Relaxed surfaces of V5B6 (Cmmm)

Miller indices refer to the conventional cell with roughly a = 3.0 Å, b = 21.1 Å, c = 3.0 Å. A slab's termination, or an adsorbate's site, needn't be the most stable one. Unless it was free, the lattice is the bulk crystal's, which may come from another functional.

A (131) slab (36 B and 30 V atoms), relaxed in r2SCAN:
66
Lattice="4.2303 0 0 1.0501 11.0619 0 0 0 25.6867" pbc="T T F"
B 3.187 0.882 7.332
V 1.021 1.473 7.538
B 4.235 5 7.478
B 3.179 9.017 7.569
V 2.161 5.589 7.674
B 3.139 10.681 7.805
V 1.02 9.902 7.88
V 3.198 3.027 8.002
B 1.082 3.709 7.994
V 4.194 7.162 8.118
B 2.07 7.845 8.082
B 1.075 0.197 9.296
B 2.124 4.333 9.442
V 3.177 0.864 9.512
B 1.059 8.415 9.511
V 4.244 5.002 9.654
V 3.163 9.251 9.822
V 1.06 2.427 9.954
B 1.057 10.071 10.047
V 2.13 6.573 10.082
B 3.183 3.089 10.176
B 4.241 7.234 10.297
B 4.243 10.657 11.345
V 1.069 0.247 11.534
B 4.247 3.737 11.478
B 3.185 7.812 11.582
V 2.135 4.4 11.671
V 1.066 8.637 11.83
V 3.185 1.817 11.988
V 4.249 5.97 12.126
B 3.181 9.464 12.081
B 1.074 2.473 12.192
B 2.132 6.614 12.319
B 2.128 10.05 13.367
B 2.137 3.129 13.495
B 1.08 7.2 13.606
V 4.242 10.694 13.561
V 4.255 3.785 13.699
V 3.194 8.027 13.857
V 1.075 1.202 14.016
B 1.075 8.852 14.104
B 3.194 1.865 14.209
V 2.141 5.355 14.153
B 4.247 6.007 14.342
B 4.249 9.43 15.39
B 4.257 2.513 15.51
B 3.203 6.593 15.64
V 2.13 10.091 15.605
V 2.15 3.175 15.733
V 1.097 7.413 15.865
V 3.197 0.6 16.033
B 1.086 1.269 16.245
V 4.264 4.738 16.174
B 3.202 8.249 16.175
B 2.136 5.405 16.39
B 2.191 8.819 17.604
V 4.297 9.502 17.568
B 2.129 1.893 17.693
V 4.243 2.575 17.685
V 3.24 6.762 17.807
B 1.121 5.983 17.882
V 1.049 0.013 18.013
V 2.189 4.129 18.149
B 1.081 7.647 18.117
B 3.205 0.602 18.209
B 4.254 4.72 18.355

A (010) slab (6 B and 5 V atoms), relaxed in r2SCAN with the first 3 atoms held:
11
Lattice="2.9877 0 0 0 2.9948 0 0 0 23.5205" pbc="T T F"
B 1.494 1.497 10.62
B 0 1.497 11.552
V 1.494 0 12.229
V 1.494 0 7.356
B 0 1.497 7.943
B 1.494 1.497 8.87
V 0 0 9.763
V 0 1.497 13.885
B 1.494 0 14.576
B 1.494 1.497 15.566
V 0 0 16.191

A (111) slab (30 B and 25 V atoms), relaxed in r2SCAN:
55
Lattice="4.2303 0 0 -1.0601 10.6498 0 0 0 24.7265" pbc="T T F"
B 1.062 1.758 7.323
V 3.121 2.397 7.444
V 1.1 3.949 7.599
B 3.18 4.609 7.626
B -0.036 0.618 8.039
B 3.174 9.593 8.106
V 1.014 10.516 8.251
B 0.02 5.607 8.594
V 2.14 6.213 8.827
B 2.075 8.532 8.836
V -0.034 7.886 8.975
B 3.184 1.462 9.396
V 1.057 2.16 9.483
V 3.177 3.764 9.645
B 1.062 4.471 9.694
B 1.059 9.363 10.129
V 3.165 10.24 10.269
B 2.119 0.438 10.355
B 2.122 5.342 10.837
V 0.005 6.037 10.88
V 2.127 7.667 11.03
B 0.009 8.353 11.111
B 1.072 1.259 11.518
V 3.178 1.932 11.581
V 1.073 3.558 11.731
B 3.186 4.249 11.799
B 3.186 9.162 12.267
V 1.07 10.02 12.363
B 0.014 0.228 12.459
B 0.014 5.14 12.927
V 2.127 5.831 12.995
V 0.022 7.458 13.145
B 2.128 8.13 13.209
B 3.191 1.036 13.616
V 1.074 1.722 13.697
V 3.195 3.353 13.847
B 1.079 4.047 13.889
B 1.081 8.952 14.372
V 3.205 9.799 14.457
B 2.141 0.026 14.598
B 2.138 4.919 15.032
V 0.024 5.625 15.082
V 2.144 7.23 15.243
B 0.016 7.927 15.33
V 3.234 1.504 15.752
B 1.125 0.858 15.89
V 1.06 3.176 15.899
B 3.18 3.783 16.133
V 1.126 9.523 16.476
B -1.034 10.447 16.621
B 3.237 8.771 16.688
B 0.021 4.781 17.101
V 2.1 5.441 17.128
V 0.08 6.993 17.283
B 2.138 7.632 17.403

A (101) slab (60 B and 50 V atoms), relaxed in r2SCAN:
110
Lattice="4.2303 0 0 0 21.1944 0 0 0 24.0782" pbc="T T F"
B 1.065 1.879 7.299
B 3.172 4.746 7.333
B 3.185 9.77 7.308
B 3.185 11.424 7.308
B 3.172 16.448 7.333
B 1.065 19.316 7.299
V 3.235 2.524 7.365
V 1.022 4.089 7.365
V 1.137 10.597 7.442
V 1.022 17.105 7.365
V 3.235 18.67 7.365
B 2.154 0.859 8.175
B 2.1 5.832 8.203
B 0.037 8.758 8.162
B 0.037 12.436 8.162
B 2.1 15.363 8.203
B 2.154 20.336 8.175
V 0.038 0 8.343
V 4.213 6.463 8.373
V 2.142 8.143 8.369
V 2.142 13.051 8.369
V 4.213 14.732 8.373
B 3.168 1.78 9.387
V 1.069 2.493 9.412
V 3.169 4.108 9.424
B 1.058 4.814 9.406
B 1.053 9.723 9.39
V 3.187 10.597 9.434
B 1.053 11.472 9.39
B 1.058 16.381 9.406
V 3.169 17.087 9.424
V 1.069 18.702 9.412
B 3.168 19.414 9.387
V 2.125 0 10.422
B 0.008 0.862 10.435
V 2.116 6.486 10.433
V 4.224 8.125 10.431
V 4.224 13.069 10.431
V 2.116 14.708 10.433
B 0.008 20.332 10.435
B 4.228 5.793 10.457
B 2.112 8.808 10.453
B 2.112 12.386 10.453
B 4.228 15.402 10.457
B 1.05 1.792 11.516
V 3.174 2.47 11.518
V 1.045 4.104 11.521
B 3.165 4.799 11.522
B 3.165 9.734 11.522
V 1.056 10.597 11.515
B 3.165 11.461 11.522
B 3.165 16.395 11.522
V 1.045 17.09 11.521
V 3.174 18.724 11.518
B 1.05 19.403 11.516
V 4.215 0 12.563
B 2.106 0.863 12.556
B 2.106 5.798 12.557
V 4.225 6.493 12.558
V 2.096 8.127 12.56
B 4.22 8.806 12.562
B 4.22 12.389 12.562
V 2.096 13.067 12.56
V 4.225 14.702 12.558
B 2.106 15.397 12.557
B 2.106 20.331 12.556
B 3.159 1.789 13.625
V 1.046 2.472 13.647
V 3.154 4.111 13.645
B 1.042 4.804 13.622
B 1.032 9.735 13.643
B 1.032 11.46 13.643
B 1.042 16.39 13.622
V 3.154 17.083 13.645
V 1.046 18.723 13.647
B 3.159 19.405 13.625
V 3.146 10.597 13.656
V 2.083 0 14.644
B 4.217 0.874 14.689
B 4.213 5.783 14.672
V 2.102 6.49 14.654
V 4.202 8.105 14.666
B 2.102 8.817 14.691
B 2.102 12.378 14.691
V 4.202 13.09 14.666
V 2.102 14.705 14.654
B 4.213 15.411 14.672
B 4.217 20.32 14.689
V 3.129 2.454 15.71
V 1.057 4.135 15.705
V 1.002 10.597 15.735
V 1.057 17.06 15.705
V 3.129 18.74 15.71
B 1.003 1.839 15.916
B 3.17 4.765 15.875
B 3.117 9.738 15.903
B 3.117 11.456 15.903
B 3.17 16.429 15.875
B 1.003 19.356 15.916
V 4.134 0 16.637
B 2.098 5.851 16.745
V 0.018 6.508 16.713
V 2.035 8.073 16.713
V 2.035 13.121 16.713
V 0.018 14.686 16.713
B 2.098 15.344 16.745
B 2.085 0.827 16.77
B 4.205 8.719 16.779
B 4.205 12.476 16.779
B 2.085 20.367 16.77

A (151) slab (36 B and 30 V atoms), relaxed in r2SCAN with the first 24 atoms held:
66
Lattice="4.2303 0 0 -1.0701 11.8432 0 0 0 25.6053" pbc="T T F"
B 1.075 6.951 10.755
B 0.025 0.467 11.065
V 2.13 10.328 11.258
V 2.14 1.082 11.372
B 0.015 10.942 11.564
B 3.195 4.458 11.875
V 0.025 2.546 12.102
B 0.02 7.313 12.117
V 1.08 5.232 12.261
B 2.14 3.152 12.405
V 2.135 7.919 12.42
B 3.195 6.007 12.647
B 1.075 11.366 12.958
V 0.02 9.383 13.15
V 0.03 0.137 13.264
B 2.135 9.998 13.457
B 1.085 3.514 13.767
V 2.145 1.602 13.995
B 2.14 6.369 14.01
V 3.2 4.288 14.154
B 0.03 2.208 14.297
V 0.025 6.975 14.312
B 1.085 5.063 14.54
B 3.195 10.422 14.85
B 0.047 2.43 7.368
V 3.245 0.478 7.558
V 2.193 2.961 7.69
B 1.1 1.11 7.764
B 3.195 6.338 8.128
V -0.02 4.434 8.364
B 2.087 5.102 8.45
B 0.033 9.221 8.396
V 1.025 7.151 8.585
B 3.148 7.93 8.65
V 2.09 9.819 8.719
B 2.135 1.426 9.202
V 0.003 11.276 9.29
V 0.02 2.047 9.521
B 3.195 0.055 9.664
B 1.074 5.417 9.95
V 2.145 3.516 10.197
B 2.134 8.254 10.206
V 3.18 6.189 10.387
B 0.025 4.122 10.521
V 0.006 8.854 10.563
V 2.123 8.453 15.011
V 1.09 11.025 15.174
B 0.013 9.056 15.357
B 3.213 2.552 15.652
V 0.043 0.642 15.872
B 0.027 5.416 15.916
V 1.108 3.324 16.02
B 2.144 1.26 16.195
V 2.131 6.027 16.28
B 3.215 4.094 16.434
V -0.029 7.501 16.861
B 1.049 9.435 16.885
V 3.167 10.099 16.999
B 2.135 8.107 17.168
V 1.128 11.557 17.715
B 1.134 1.571 17.761
V 3.264 2.342 17.807
B 2.195 4.361 17.835
B 0.034 0.251 18.02
V 0.106 5.019 18.013
B 1.095 3.17 18.288
